Relaxed point defects in Ba13Bi14Au14 (P-3)

Each is one defect in a periodic cell, named by the atoms that it adds and removes. Nearby atoms may have rearranged, and its site needn't be the most stable one. Unless it was free, the lattice is the bulk crystal's, which may come from another functional.

One Ba vacancy (Au28Ba25Bi28), relaxed in r2SCAN:
81
Lattice="-6.4697 11.2058 0 12.9394 0 0 -19.409 11.2058 -19.1557" pbc="T T T"
Ba -11.072 12.759 -19.153
Ba -15.73 14.307 -19.135
Ba -20.335 16.015 -19.147
Ba -16.669 19.26 -19.145
Bi -11.059 20.377 -17.005
Bi -9.15 10.677 -16.837
Bi -13.835 12.223 -16.821
Bi -18.507 13.871 -16.821
Bi -10.193 15.505 -16.775
Bi -14.805 17.071 -16.787
Bi -19.446 18.717 -16.81
Au -8.339 13.371 -16.7
Au -12.967 14.911 -16.706
Au -17.605 16.56 -16.662
Au -9.296 18.207 -16.652
Au -13.782 19.73 -16.657
Au -11.925 10.137 -16.641
Au -16.616 11.787 -16.633
Ba -14.824 9.62 -14.424
Ba -6.442 11.21 -14.401
Ba -11.064 12.799 -14.385
Ba -15.718 14.388 -14.38
Ba -7.39 16.005 -14.377
Ba -12.014 17.665 -14.396
Ba -16.622 19.242 -14.38
Au 0.001 7.472 -11.951
Au -4.6 9.053 -12.03
Bi -12.056 10.153 -11.951
Au -9.279 10.67 -12.031
Au -13.921 12.289 -12.008
Au -5.531 13.909 -12.032
Bi -12.934 14.95 -11.951
Au -10.138 15.424 -12.011
Au -14.747 17.132 -12.012
Bi -7.374 8.604 -11.907
Bi -3.751 11.73 -11.902
Bi -8.275 13.298 -11.917
Bi -17.528 16.571 -11.948
Bi -9.235 18.114 -11.949
Ba -5.572 6.464 -9.573
Ba -10.124 8.054 -9.566
Ba -1.911 9.616 -9.568
Ba -11.024 12.793 -9.578
Ba -2.814 14.359 -9.573
Ba -7.374 15.945 -9.571
Bi -3.711 4.302 -7.195
Bi 4.585 5.836 -7.178
Bi -0.009 7.469 -7.198
Bi -4.665 9.116 -7.244
Bi -9.182 10.68 -7.237
Bi -0.892 12.251 -7.192
Bi -5.569 13.811 -7.239
Au -12.946 14.934 -7.19
Au 1.804 5.284 -7.133
Au -2.804 6.99 -7.135
Au -7.408 8.498 -7.11
Au 0.985 10.126 -7.137
Au -3.668 11.742 -7.113
Au -8.344 13.362 -7.112
Ba -0.917 4.774 -4.765
Ba -5.558 6.435 -4.765
Ba 2.76 8.022 -4.759
Ba 1.867 12.79 -4.763
Ba 3.673 3.14 -4.75
Ba -1.894 9.602 -4.718
Ba -6.46 11.196 -4.743
Au 0.972 2.609 -2.486
Au -3.655 4.245 -2.482
Au 0.016 7.443 -2.455
Au -4.645 9.023 -2.51
Au 3.604 10.676 -2.494
Au -1.013 12.287 -2.496
Bi 6.481 3.739 -2.371
Bi 1.872 5.311 -2.368
Au 4.646 5.904 -2.436
Bi -1.811 2.091 -2.303
Bi -2.755 6.934 -2.334
Bi 5.514 8.593 -2.311
Bi 0.828 10.137 -2.317
Bi -3.739 11.641 -2.139
Ba 7.41 6.501 -0.014
